Relaxed structures: Fm-3m Al(111) on Cmc21 Cs2S3(010)

17 cells of Al(111) on 2 of Cs2S3(010), with [2-31] along [100]; the film is strained by +4.4% and +0.7% in the plane and −1.8% along its normal. The learned potential PET-MAD placed the film on the substrate, for up to three pairs of terminations. DFT then relaxed up to 6 Å on each side of the interface, with the rest of the substrate held and the rest of the film rigid, and the same atoms of each slab alone.

The interface (Al102Cs32S48), relaxed in r2SCAN+rVV10:
182
Lattice="7.6703 0 0 0 15.9702 0 0 0 48" pbc="T T F"
Cs 7.667 0.148 6.541
Cs 7.667 8.133 6.541
Cs 3.835 5.561 6.731
Cs 3.835 13.546 6.731
S 2.157 2.639 7.46
S 5.506 2.642 7.473
S 2.157 10.625 7.46
S 5.506 10.627 7.473
S 3.83 1.474 7.884
S 3.83 9.459 7.884
S 7.662 5.481 8.813
S 7.662 13.466 8.813
S 1.686 6.635 9.251
S 5.971 6.634 9.257
S 1.686 14.62 9.251
S 5.971 14.619 9.257
Cs 0.005 1.77 10.036
Cs 0.005 9.755 10.036
Cs 3.834 3.892 10.366
Cs 3.834 11.877 10.366
Cs 3.835 7.94 11.859
Cs 3.835 15.926 11.859
Cs 0 5.717 12.231
Cs 0 13.702 12.231
S 1.674 2.646 12.946
S 5.996 2.646 12.946
S 1.674 10.631 12.946
S 5.996 10.631 12.946
S 0 1.493 13.397
S 0 9.478 13.397
S 3.835 5.485 14.318
S 3.835 13.47 14.318
S 2.161 6.638 14.769
S 5.509 6.638 14.769
S 2.161 14.623 14.769
S 5.509 14.623 14.769
Cs 3.835 1.725 15.484
Cs 3.835 9.71 15.484
Cs 0 3.948 15.856
Cs 0 11.933 15.856
Cs 0 7.94 17.335
Cs 0 15.926 17.335
Cs 3.835 5.717 17.708
Cs 3.835 13.702 17.708
S 2.161 2.646 18.423
S 5.509 2.646 18.423
S 2.161 10.631 18.423
S 5.509 10.631 18.423
S 3.835 1.493 18.873
S 3.835 9.478 18.873
S 0 5.485 19.795
S 0 13.47 19.795
S 1.674 6.638 20.245
S 5.996 6.638 20.245
S 1.674 14.623 20.245
S 5.996 14.623 20.245
Cs 0 1.725 20.96
Cs 0 9.71 20.96
Cs 3.835 3.948 21.333
Cs 3.835 11.933 21.333
Cs 3.872 15.931 22.825
Cs 3.793 7.855 22.87
Cs 7.653 13.695 23.159
Cs 7.637 5.841 23.257
S 1.76 2.727 23.821
S 1.736 10.582 23.834
S 6.048 2.747 23.932
S 6.021 10.457 23.906
S 0.076 1.587 24.322
S 0.098 9.401 24.359
S 3.824 13.478 25.222
S 2.171 14.669 25.633
S 5.513 14.584 25.709
S 2.287 6.818 25.832
S 3.926 5.588 26.089
Cs 3.916 1.574 26.495
Cs 3.835 9.888 26.557
Cs 0.07 12.083 26.59
Cs 0.306 4.074 26.668
S 5.342 6.546 27.344
Al 5.044 6.169 29.674
Al 6.009 0.545 30.115
Al 5.565 3.357 30.135
Al 2.83 4.304 30.111
Al 2.364 7.117 30.087
Al 7.323 8.033 30.114
Al 1.914 9.938 30.143
Al 4.201 11.827 30.138
Al 6.45 13.693 30.124
Al 3.744 14.636 30.093
Al 1.039 15.562 30.096
Al 3.285 1.47 30.194
Al 0.599 2.399 30.171
Al 0.108 5.231 30.201
Al 4.639 9.006 30.192
Al 6.884 10.862 30.166
Al 1.503 12.761 30.155
Al 7.635 0.837 32.397
Al 4.94 1.797 32.406
Al 2.23 2.742 32.415
Al 7.18 3.664 32.418
Al 4.479 4.64 32.353
Al 1.776 5.553 32.396
Al 6.689 6.483 32.374
Al 4.024 7.393 32.354
Al 1.315 8.349 32.39
Al 6.289 9.293 32.409
Al 3.563 10.241 32.413
Al 0.864 11.182 32.409
Al 5.824 12.125 32.405
Al 3.124 13.066 32.398
Al 0.413 14.005 32.399
Al 5.374 14.946 32.387
Al 2.666 15.866 32.402
Al 4.309 0.232 34.668
Al 1.602 1.171 34.668
Al 6.565 2.111 34.668
Al 3.858 3.05 34.668
Al 1.15 3.989 34.668
Al 6.114 4.929 34.668
Al 3.406 5.868 34.668
Al 0.699 6.808 34.668
Al 5.662 7.747 34.668
Al 2.955 8.687 34.668
Al 0.248 9.626 34.668
Al 5.211 10.565 34.668
Al 2.504 11.505 34.668
Al 7.467 12.444 34.668
Al 4.76 13.384 34.668
Al 2.053 14.323 34.668
Al 7.016 15.262 34.668
Al 5.963 0.545 36.923
Al 3.256 1.484 36.923
Al 0.549 2.424 36.923
Al 5.512 3.363 36.923
Al 2.805 4.303 36.923
Al 0.098 5.242 36.923
Al 5.061 6.181 36.923
Al 2.354 7.121 36.923
Al 7.317 8.06 36.923
Al 4.61 9 36.923
Al 1.903 9.939 36.923
Al 6.866 10.878 36.923
Al 4.159 11.818 36.923
Al 1.451 12.757 36.923
Al 6.414 13.697 36.923
Al 3.707 14.636 36.923
Al 1 15.576 36.923
Al 7.607 0.87 39.171
Al 4.899 1.809 39.171
Al 2.192 2.749 39.171
Al 7.155 3.688 39.171
Al 4.448 4.628 39.171
Al 1.741 5.567 39.171
Al 6.704 6.506 39.171
Al 3.997 7.446 39.171
Al 1.29 8.385 39.171
Al 6.253 9.325 39.171
Al 3.546 10.264 39.171
Al 0.839 11.204 39.171
Al 5.802 12.143 39.171
Al 3.095 13.082 39.171
Al 0.388 14.022 39.171
Al 5.351 14.961 39.171
Al 2.643 15.901 39.171
Al 4.294 0.247 41.454
Al 1.587 1.187 41.454
Al 6.55 2.126 41.454
Al 3.843 3.066 41.454
Al 1.136 4.005 41.454
Al 6.099 4.945 41.454
Al 3.392 5.884 41.454
Al 0.685 6.823 41.454
Al 5.648 7.763 41.454
Al 2.941 8.702 41.454
Al 0.234 9.642 41.454
Al 5.197 10.581 41.454
Al 2.49 11.521 41.454
Al 7.453 12.46 41.454
Al 4.746 13.399 41.454
Al 2.038 14.339 41.454
Al 7.002 15.278 41.454

The strained slab of Fm-3m Al(111) alone (Al102), relaxed in r2SCAN+rVV10:
102
Lattice="7.6703 0 0 0 15.9702 0 0 0 25.6" pbc="T T F"
Al 6.008 0.54 7.122
Al 3.301 1.479 7.122
Al 0.593 2.419 7.122
Al 5.557 3.358 7.122
Al 2.849 4.298 7.122
Al 0.142 5.237 7.122
Al 5.105 6.176 7.122
Al 2.398 7.116 7.122
Al 7.361 8.055 7.122
Al 4.654 8.995 7.122
Al 1.947 9.934 7.122
Al 6.91 10.873 7.122
Al 4.203 11.813 7.122
Al 1.496 12.752 7.122
Al 6.459 13.692 7.122
Al 3.752 14.631 7.122
Al 1.045 15.571 7.122
Al 7.638 0.852 9.395
Al 4.931 1.791 9.395
Al 2.224 2.731 9.395
Al 7.187 3.67 9.395
Al 4.48 4.609 9.395
Al 1.772 5.549 9.395
Al 6.736 6.488 9.395
Al 4.029 7.428 9.395
Al 1.321 8.367 9.395
Al 6.284 9.307 9.395
Al 3.577 10.246 9.395
Al 0.87 11.185 9.395
Al 5.833 12.125 9.395
Al 3.126 13.064 9.395
Al 0.419 14.004 9.395
Al 5.382 14.943 9.395
Al 2.675 15.883 9.395
Al 4.321 0.238 11.673
Al 1.614 1.177 11.673
Al 6.577 2.117 11.673
Al 3.87 3.056 11.673
Al 1.163 3.996 11.673
Al 6.126 4.935 11.673
Al 3.419 5.875 11.673
Al 0.711 6.814 11.673
Al 5.674 7.753 11.673
Al 2.967 8.693 11.673
Al 0.26 9.632 11.673
Al 5.223 10.572 11.673
Al 2.516 11.511 11.673
Al 7.479 12.45 11.673
Al 4.772 13.39 11.673
Al 2.065 14.329 11.673
Al 7.028 15.269 11.673
Al 5.975 0.551 13.927
Al 3.268 1.491 13.927
Al 0.561 2.43 13.927
Al 5.524 3.369 13.927
Al 2.817 4.309 13.927
Al 0.11 5.248 13.927
Al 5.073 6.188 13.927
Al 2.366 7.127 13.927
Al 7.329 8.066 13.927
Al 4.622 9.006 13.927
Al 1.915 9.945 13.927
Al 6.878 10.885 13.927
Al 4.171 11.824 13.927
Al 1.463 12.764 13.927
Al 6.426 13.703 13.927
Al 3.719 14.643 13.927
Al 1.012 15.582 13.927
Al 7.619 0.876 16.176
Al 4.912 1.816 16.176
Al 2.204 2.755 16.176
Al 7.168 3.694 16.176
Al 4.46 4.634 16.176
Al 1.753 5.573 16.176
Al 6.716 6.513 16.176
Al 4.009 7.452 16.176
Al 1.302 8.392 16.176
Al 6.265 9.331 16.176
Al 3.558 10.271 16.176
Al 0.851 11.21 16.176
Al 5.814 12.149 16.176
Al 3.107 13.089 16.176
Al 0.4 14.028 16.176
Al 5.363 14.968 16.176
Al 2.656 15.907 16.176
Al 4.306 0.254 18.459
Al 1.599 1.193 18.459
Al 6.562 2.133 18.459
Al 3.855 3.072 18.459
Al 1.148 4.011 18.459
Al 6.111 4.951 18.459
Al 3.404 5.89 18.459
Al 0.697 6.83 18.459
Al 5.66 7.769 18.459
Al 2.953 8.709 18.459
Al 0.246 9.648 18.459
Al 5.209 10.587 18.459
Al 2.502 11.527 18.459
Al 7.465 12.466 18.459
Al 4.758 13.406 18.459
Al 2.05 14.345 18.459
Al 7.014 15.284 18.459
